Relaxed crystal structures

Ba3Sc2O5Te (P4/mmm), relaxed in HSE06:
{"group": "P4/mmm", "cell": {"a": 4.198, "c": 11.83}, "sites": [["Ba", "1a", 0, 0, 0], ["Ba", "2g", 0, 0, 0.3321], ["Sc", "2h", 0.5, 0.5, 0.1661], ["O", "1c", 0.5, 0.5, 0], ["O", "4i", 0, 0.5, 0.1889], ["Te", "1d", 0.5, 0.5, 0.5]]}

BaTeO3 (R3m), relaxed in PBE:
{"group": "R3m", "cell": {"a": 6.191, "c": 8.703}, "sites": [["Ba", "3a", 0, 0, 0.01], ["Te", "3a", 0, 0, 0.5564], ["O", "9b", 0.1564, -0.1564, 0.4492]]}

BaO (P63/mmc), relaxed in HSE06:
{"group": "P6_3/mmc", "cell": {"a": 3.805, "c": 6.709}, "sites": [["Ba", "2a", 0, 0, 0], ["O", "2c", "1/3", "2/3", 0.25]]}

BaO (F-43m), relaxed in HSE06:
{"group": "F-43m", "cell": {"a": 5.913}, "sites": [["Ba", "4a", 0, 0, 0], ["O", "4c", 0.25, 0.25, 0.25]]}

Sc2TeO6 (P-31m), relaxed in HSE06:
{"group": "P-31m", "cell": {"a": 5.162, "c": 4.37}, "sites": [["Te", "1a", 0, 0, 0], ["Sc", "2d", "1/3", "2/3", 0.5], ["O", "6k", 0.3113, 0, 0.2452]]}

Sc2TeO6 (P312), relaxed in HSE06:
{"group": "P312", "cell": {"a": 5.189, "c": 4.54}, "sites": [["Sc", "1a", 0, 0, 0], ["Te", "1d", "1/3", "2/3", 0.5], ["Sc", "1f", "2/3", "1/3", 0.5], ["O", "6l", 0.3322, -0.0247, 0.2671]]}

BaO (P4/nmm), relaxed in HSE06:
{"group": "P4/nmm", "origin": 1, "cell": {"a": 4.67, "c": 3.851}, "sites": [["O", "2a", 0, 0, 0], ["Ba", "2c", 0, 0.5, 0.2773]]}
